Relaxed structures: I-42m Cu2ZnGeSe4(001) on Fm-3m MgS(100)

2 cells of Cu2ZnGeSe4(001) on 5 of MgS(100), with [110] along [01-3]; the film is strained by +4.1% and +4.1% in the plane and −5.4% along its normal. The learned potential PET-MAD placed the film on the substrate, for up to three pairs of terminations. DFT then relaxed up to 6 Å on each side of the interface, with the rest of the substrate held and the rest of the film rigid, and the same atoms of each slab alone.

The interface (16 Cu, 8 Ge, 35 Mg, 35 S, 32 Se and 8 Zn atoms), relaxed in r2SCAN+rVV10:
134
Lattice="3.6629 7.3259 0 -7.3259 3.6629 0 0 0 51.2" pbc="T T F"
S -1.833 1.828 6.846
S -5.496 5.491 6.846
S -1.833 5.491 6.846
S 1.83 5.491 6.846
S -1.833 9.153 6.846
Mg -3.666 3.662 7.03
Mg -0.003 3.662 7.03
Mg -3.666 7.325 7.03
Mg -0.003 7.325 7.03
Mg 3.66 7.325 7.03
Mg -1.832 1.831 9.457
S -3.664 3.66 9.537
S -0.001 3.66 9.537
Mg -5.495 5.494 9.457
Mg -1.832 5.494 9.457
Mg 1.831 5.494 9.457
S -3.664 7.323 9.537
S -0.001 7.323 9.537
Mg -1.832 9.156 9.457
S -3.664 10.986 9.537
Mg 0 0 12.101
S -1.832 1.831 12.101
Mg -3.663 3.663 12.101
Mg 0 3.663 12.101
S -5.494 5.494 12.101
S -1.832 5.494 12.101
S 1.831 5.494 12.101
Mg -3.663 7.326 12.101
Mg 0 7.326 12.101
S -1.832 9.157 12.101
S 0 0 14.691
Mg -1.832 1.831 14.691
S -3.663 3.663 14.691
S 0 3.663 14.691
Mg -5.494 5.494 14.691
Mg -1.832 5.494 14.691
Mg 1.831 5.494 14.691
S -3.663 7.326 14.691
S 0 7.326 14.691
Mg -1.832 9.157 14.691
Mg 0 0 17.281
S -1.832 1.831 17.281
Mg -3.663 3.663 17.281
Mg 0 3.663 17.281
S -5.494 5.494 17.281
S -1.832 5.494 17.281
S 1.831 5.494 17.281
Mg -3.663 7.326 17.281
Mg 0 7.326 17.281
S -1.832 9.157 17.281
S -0.018 3.683 19.832
S -3.644 10.97 19.831
Mg -1.841 1.818 19.89
S -3.662 3.665 19.867
Mg -5.486 5.51 19.893
Mg -1.838 5.502 19.89
Mg 1.834 5.494 19.908
S -3.632 7.326 19.91
S -0.03 7.323 19.906
Mg -1.824 9.151 19.89
Mg -0.029 0.032 22.335
Mg 0.026 3.631 22.337
S -1.815 1.828 22.416
Mg -3.664 3.666 22.413
S -5.517 5.501 22.424
S 1.835 5.494 22.449
Mg -3.733 7.341 22.549
Mg 0.076 7.31 22.537
S -1.861 5.481 22.634
S -1.796 9.17 22.616
Cu -1.271 4.822 24.777
Cu -2.31 9.835 24.772
Se -1.92 2.751 25.642
Se -5.285 4.564 25.635
Se 0.12 6.538 25.56
Se -3.695 8.111 25.555
Zn 0.058 1.825 26.937
Ge 1.878 5.491 26.909
Zn -1.786 7.321 26.991
Ge -3.607 3.655 27.087
Se 0.974 3.727 28.328
Se 2.796 7.25 28.325
Se -2.719 5.468 28.427
Se -0.839 9.17 28.425
Cu -0.853 4.569 29.634
Cu -4.568 6.427 29.619
Cu 1.013 8.214 29.617
Cu -2.703 10.072 29.633
Se -1.733 2.717 30.884
Se -5.487 4.598 30.883
Se 0.007 6.429 30.883
Se -3.565 8.212 30.884
Ge 0.051 1.824 32.265
Zn -3.612 3.652 32.268
Zn 1.882 5.483 32.268
Ge -1.78 7.318 32.265
Se 0.943 3.608 33.648
Se -2.668 5.53 33.646
Se 2.826 7.362 33.646
Se -0.889 9.102 33.648
Cu -0.861 4.571 34.9
Cu -4.523 6.403 34.899
Cu 0.972 8.234 34.899
Cu -2.692 10.065 34.9
Se -1.824 2.767 36.152
Se -5.396 4.549 36.152
Se 0.098 6.38 36.152
Se -3.656 8.261 36.152
Zn 0.051 1.821 37.536
Ge -3.612 3.655 37.533
Ge 1.882 5.487 37.533
Zn -1.781 7.315 37.536
Se 0.995 3.699 38.915
Se -2.72 5.439 38.916
Se 2.774 7.271 38.916
Se -0.837 9.194 38.915
Cu -0.86 4.571 40.168
Cu -4.524 6.402 40.169
Cu 0.971 8.234 40.169
Cu -2.692 10.066 40.168
Se -1.736 2.714 41.423
Se -5.482 4.601 41.42
Se 0.013 6.433 41.42
Se -3.567 8.208 41.423
Ge 0.055 1.824 42.813
Ge -1.777 7.318 42.813
Zn -3.612 3.656 42.869
Zn 1.883 5.487 42.869
Se 0.768 3.655 44.233
Se -2.497 5.491 44.232
Se 2.998 7.322 44.232
Se -1.064 9.149 44.233
Cu -4.53 6.397 44.359
Cu 0.964 8.229 44.359

The strained slab of I-42m Cu2ZnGeSe4(001) alone (16 Cu, 8 Ge, 32 Se and 8 Zn atoms), relaxed in r2SCAN+rVV10:
64
Lattice="3.6629 7.3259 0 -7.3259 3.6629 0 0 0 32" pbc="T T F"
Cu -0.863 4.574 6.51
Cu -2.694 10.068 6.51
Se -1.931 2.616 6.652
Se -5.284 4.696 6.652
Se 0.211 6.528 6.652
Se -3.763 8.111 6.652
Zn 0.055 1.823 8.037
Zn -1.776 7.317 8.037
Ge -3.608 3.654 8.075
Ge 1.886 5.486 8.075
Se 0.988 3.702 9.476
Se -2.709 5.437 9.477
Se 2.785 7.268 9.476
Se -0.843 9.197 9.476
Cu -0.86 4.571 10.729
Cu -4.523 6.402 10.72
Cu 0.972 8.234 10.72
Cu -2.691 10.065 10.729
Se -1.73 2.714 11.983
Se -5.484 4.595 11.982
Se 0.01 6.427 11.982
Se -3.562 8.209 11.983
Ge 0.054 1.821 13.364
Zn -3.609 3.649 13.367
Zn 1.885 5.481 13.367
Ge -1.778 7.316 13.364
Se 0.945 3.605 14.747
Se -2.665 5.528 14.745
Se 2.829 7.359 14.745
Se -0.886 9.099 14.747
Cu -0.858 4.568 15.999
Cu -4.52 6.4 15.998
Cu 0.974 8.231 15.998
Cu -2.689 10.063 15.999
Se -1.821 2.764 17.251
Se -5.394 4.546 17.251
Se 0.101 6.377 17.251
Se -3.653 8.258 17.251
Zn 0.054 1.818 18.636
Ge -3.609 3.653 18.632
Ge 1.885 5.484 18.632
Zn -1.778 7.312 18.636
Se 0.998 3.696 20.014
Se -2.717 5.436 20.016
Se 2.777 7.268 20.016
Se -0.834 9.191 20.014
Cu -0.857 4.568 21.267
Cu -4.521 6.4 21.268
Cu 0.974 8.231 21.268
Cu -2.689 10.063 21.267
Se -1.733 2.711 22.522
Se -5.479 4.599 22.519
Se 0.015 6.43 22.519
Se -3.564 8.206 22.522
Ge 0.058 1.821 23.912
Ge -1.774 7.316 23.912
Zn -3.609 3.653 23.968
Zn 1.885 5.484 23.968
Se 0.771 3.652 25.332
Se -2.494 5.488 25.331
Se 3.001 7.319 25.331
Se -1.061 9.147 25.332
Cu -4.527 6.394 25.458
Cu 0.967 8.226 25.458
